Computed properties of BaRaTe6 (P-4)

BaRaTe6 was derived from RaTe3 (P-421m; itself a constructed crystal) by replacing 50% of the Ra by Ba in an ordered pattern.

We optimised the atoms and lattice with plane-wave PBEsol in VASP, keeping the symmetry. We then ran the hybrid HSE06 (our DFT code) and the hybrid HSEsol+SOC (our DFT code) on the result.

Computing times, on virtual CPUs of a shared AMD EPYC server
Method | k-points | One run
PBEsol (VASP) | 3×3×6 | not given
r2SCAN (our DFT code) | 3×3×6 | 48 s on 1 CPU
mBEEF (VASP) | 3×3×6 | not given
HSE06 (our DFT code) | 2×2×4 | 76 s on 2 CPUs
HSEsol+SOC (our DFT code) | 2×2×4 | 9.7 min on 6 CPUs
One run is the wall time to compute the 8-atom cell from scratch, at fixed geometry with those k-points, plus any analysis of its bands, orbitals and charges, which differs between methods.

HSEsol is HSE06's screened hybrid on PBEsol in place of PBE.

The crystal is tetragonal (P-4). Its primitive cell in JSON:
{"lattice_angstrom": [[7.9429, 0.0, 0.0], [0.0, 7.9429, 0.0], [0.0, 0.0, 4.2823]], "species": ["Te", "Te", "Te", "Te", "Te", "Te", "Ba", "Ra"], "fractional": [[0.5, 0.0, 0.0369], [0.0, 0.5, 0.9631], [0.3039, 0.1888, 0.5016], [0.1888, 0.6961, 0.4984], [0.6961, 0.8112, 0.5016], [0.8112, 0.3039, 0.4984], [0.0, 0.0, 0.0], [0.5, 0.5, 0.0]]}

Property | Method and value
Band gap (eV) | PBEsol gives 0.74, HSE06 gives 1.20, HSEsol+SOC gives 1.09
Formation energy (eV/atom) | PBEsol gives −0.894
Volume per atom (Å³) | PBEsol gives 33.77
Bulk modulus (GPa) | PBEsol gives 33
Harmonic-mean electron mass (m_e) | PBEsol gives 0.189

In PBEsol the gap is indirect; the valence edge is mainly Te p; the conduction edge is mainly Te p. r2SCAN in our DFT code disagrees on the harmonic-mean electron mass, giving 0.716 m_e. mBEEF in the program VASP disagrees on the harmonic-mean electron mass, giving 0.601 m_e.

At 0 K, PBEsol finds no imaginary vibration at the zone centre.